Relaxed structures from a DFT study of gaseous AlHMeCl; name: chlorohydrido(methyl)aluminium

They can include metastable forms and fragments. An ion may have rearranged or come apart. Learned potentials proposed many of the starting structures.

The neutral form of AlHMeCl (1 Al, 1 C, 1 Cl and 4 H atoms, singlet), relaxed in ωB97X-D3(BJ):
7
pbc="F F F"
Al -0.192 -0.919 -0.373
H 0.304 -1.605 -1.7
C 0.249 0.88 0.196
H -0.606 1.372 0.668
H 0.598 1.505 -0.631
H 1.049 0.848 0.944
Cl -1.402 -2.081 0.895

The cation of AlHMeCl (1 Al, 1 C, 1 Cl and 4 H atoms, charge +1, doublet), relaxed in ωB97X-D3(BJ):
7
pbc="F F F"
Al -0.274 -1.105 -0.388
H 0.258 -1.22 -1.845
C 0.29 0.974 0.222
H -0.735 1.298 0.416
H 0.802 1.373 -0.649
H 0.889 0.66 1.079
Cl -1.23 -1.979 1.166

The anion of AlHMeCl (1 Al, 1 C, 1 Cl and 4 H atoms, charge -1, doublet), relaxed in ωB97X-D3(BJ):
7
pbc="F F F"
Al -0.134 -1.164 0.033
H 1.17 -1.796 0.783
C -0.284 0.817 0.3
H -1.154 1.236 -0.217
H 0.61 1.319 -0.096
H -0.37 1.073 1.363
Cl 0.163 -1.486 -2.166
